Relaxed point defects in CuAlO2 (P63/mmc)

Each is one defect in a periodic cell, named by the atoms that it adds and removes. Nearby atoms may have rearranged, and its site needn't be the most stable one. Unless it was free, the lattice is the bulk crystal's, which may come from another functional.

One O vacancy (Al32Cu32O63), relaxed in r2SCAN:
127
Lattice="0 0 11.2953 11.3798 0 0 -5.6899 9.8552 0" pbc="T T T"
Al 5.69 -0.001 0.001
Al 1.445 2.477 0.043
Al 9.935 2.477 0.043
Al 0 4.93 0.014
Al -1.422 7.392 0.001
Al 1.422 7.392 0.001
Al 5.69 9.829 0.043
Al -2.843 9.854 0.014
Al 2.843 9.854 0.014
O 2.866 1.644 0.969
O 5.69 1.642 0.959
O 8.514 1.644 0.969
O -1.434 4.124 0.969
O 1.434 4.124 0.969
O 4.27 4.108 0.958
O 7.11 4.108 0.958
O -2.845 6.57 0.959
O 0 6.572 0.965
O 2.845 6.57 0.959
O 5.69 6.567 0.958
O -4.258 9.015 0.969
O -1.421 9.033 0.965
O 1.421 9.033 0.965
O 4.258 9.015 0.969
Cu 0 1.643 2.458
Cu 2.816 1.64 2.828
Cu 5.69 1.642 2.824
Cu 8.564 1.64 2.828
Cu -1.406 4.082 2.828
Cu 1.406 4.082 2.828
Cu 4.268 4.107 2.822
Cu 7.112 4.107 2.822
Cu -2.845 6.57 2.824
Cu 0 6.571 2.829
Cu 2.845 6.57 2.824
Cu 5.69 6.57 2.822
Cu -1.421 9.033 2.829
Cu 1.421 9.033 2.829
Cu -4.28 9.06 2.828
Cu 4.28 9.06 2.828
O 0 1.643 4.635
O 2.844 1.639 4.686
O 5.69 1.642 4.685
O 8.536 1.639 4.686
O -1.419 4.107 4.686
O 1.419 4.107 4.686
O 4.266 4.106 4.682
O 7.114 4.106 4.682
O -2.845 6.57 4.685
O 0 6.57 4.689
O 2.845 6.57 4.685
O 5.69 6.572 4.682
O -4.265 9.037 4.686
O -1.423 9.034 4.689
O 1.423 9.034 4.689
O 4.265 9.037 4.686
Al 0 0.022 5.623
Al 5.69 0.001 5.648
Al -1.403 2.453 5.623
Al 1.403 2.453 5.623
Al 4.263 2.464 5.647
Al 7.117 2.464 5.647
Al -2.843 4.924 5.647
Al 2.843 4.924 5.647
Al 5.69 4.928 5.643
Al -4.269 7.395 5.647
Al -1.423 7.391 5.648
Al 1.423 7.391 5.648
Al 4.269 7.395 5.647
Al 2.841 0.002 5.655
Al 8.539 0.002 5.655
Al 0 4.923 5.655
O 1.419 0.823 6.621
O 4.267 0.822 6.614
O 7.113 0.822 6.614
O 9.961 0.823 6.621
O 0 3.281 6.621
O 2.84 3.282 6.608
O 5.69 3.285 6.608
O 8.54 3.282 6.608
O -1.423 5.748 6.614
O 1.423 5.748 6.614
O 4.268 5.749 6.608
O 7.112 5.749 6.608
O -2.845 8.213 6.614
O 0 8.213 6.614
O 2.845 8.213 6.614
O 5.69 8.219 6.608
Cu 1.392 0.839 8.499
Cu 4.26 0.82 8.472
Cu 7.12 0.82 8.472
Cu 9.987 0.839 8.499
Cu 0 3.25 8.499
Cu 2.833 3.278 8.469
Cu 5.69 3.286 8.465
Cu 8.547 3.278 8.469
Cu -1.418 5.743 8.472
Cu 1.418 5.743 8.472
Cu 4.268 5.748 8.465
Cu 7.112 5.748 8.465
Cu -2.848 8.22 8.472
Cu 0 8.213 8.472
Cu 2.848 8.22 8.472
Cu 5.69 8.227 8.469
O 4.261 0.82 10.332
O 7.119 0.82 10.332
O 2.843 3.284 10.334
O 5.69 3.285 10.326
O 8.537 3.284 10.334
O -1.418 5.744 10.332
O 1.418 5.744 10.332
O 4.268 5.749 10.326
O 7.112 5.749 10.326
O -2.847 8.219 10.332
O 0 8.213 10.333
O 2.847 8.219 10.332
O 5.69 8.215 10.334
O 1.384 0.843 10.397
O 9.995 0.843 10.397
O 0 3.241 10.397
Al 4.274 2.466 11.291
Al 7.106 2.466 11.291
Al 2.85 4.932 11.291
Al 5.69 4.928 11.294
Al 8.53 4.932 11.291
Al 4.266 7.385 11.291
Al 7.114 7.385 11.291
